Relaxed surfaces of Cr2Mo3O12 (Pbcn)

Miller indices refer to the conventional cell with roughly a = 12.4 Å, b = 8.5 Å, c = 8.4 Å. A slab's termination, or an adsorbate's site, needn't be the most stable one. Unless it was free, the lattice is the bulk crystal's, which may come from another functional.

A (100) slab with F added as an adsorbate (Cr8FMo12O48, net moment 1 μB), relaxed in r2SCAN with the first 34 atoms held:
69
Lattice="8.4483 0 0 0 8.5558 0 0 0 27.0687" pbc="T T F"
O 0.776 0.875 5.58
O 4.999 7.685 5.583
O 7.311 2.437 6.935
O 3.087 6.125 6.94
Mo 0.075 1.192 7.079
Mo 4.299 7.369 7.083
O 3.488 0.25 7.774
O 7.711 8.311 7.769
O 3.045 3.865 7.896
O 7.271 4.699 7.893
O 1.353 1.852 8.27
Cr 3.296 2.042 8.283
O 5.159 2.283 8.326
O 0.935 6.281 8.333
Cr 7.52 6.52 8.286
O 5.577 6.71 8.274
Mo 6.482 3.375 8.823
Mo 2.256 5.186 8.829
O 7.613 2.427 9.826
O 3.389 6.13 9.833
O 1.374 4.107 9.925
O 5.602 4.452 9.922
O 3.049 1.904 10.187
Cr 1.049 2.198 10.203
Cr 5.273 6.36 10.207
O 7.273 6.655 10.191
O 0.844 0.27 10.443
O 5.067 8.288 10.45
Mo 4.077 0.863 11.383
Mo 8.304 7.699 11.383
O 0.864 2.409 12.121
O 5.09 6.144 12.124
O 3.065 4.233 12.202
O 7.284 4.314 12.201
O 7.3 0.042 12.379
O 5.087 1.874 12.448
O 0.893 6.684 12.412
O 3.061 8.519 12.368
Mo 8.292 3.408 13.194
Mo 4.078 5.134 13.184
O 5.057 4.012 14.137
O 0.856 4.553 14.088
Cr 1.054 6.475 14.313
Cr 5.295 2.092 14.37
O 7.266 2.407 14.416
O 3.023 6.188 14.35
O 5.601 0.178 14.586
O 7.58 6.657 14.612
O 1.36 8.386 14.636
O 3.395 1.838 14.735
Mo 6.475 7.6 15.623
Mo 2.236 0.927 15.726
O 5.127 6.513 16.038
O 0.932 2.09 16.137
Cr 3.27 6.315 16.245
O 5.576 2.373 16.336
O 1.325 6.136 16.27
O 7.422 0.457 16.363
Cr 7.529 2.229 16.458
O 7.626 4.131 16.453
O 3.04 8.131 16.634
O 3.482 4.512 16.741
Mo 8.403 5.479 17.329
Mo 4.253 3.072 17.472
O 7.231 6.806 17.461
O 3.024 1.833 17.596
F 7.56 2.301 18.19
O 0.53 5.034 18.839
O 4.859 3.435 18.995
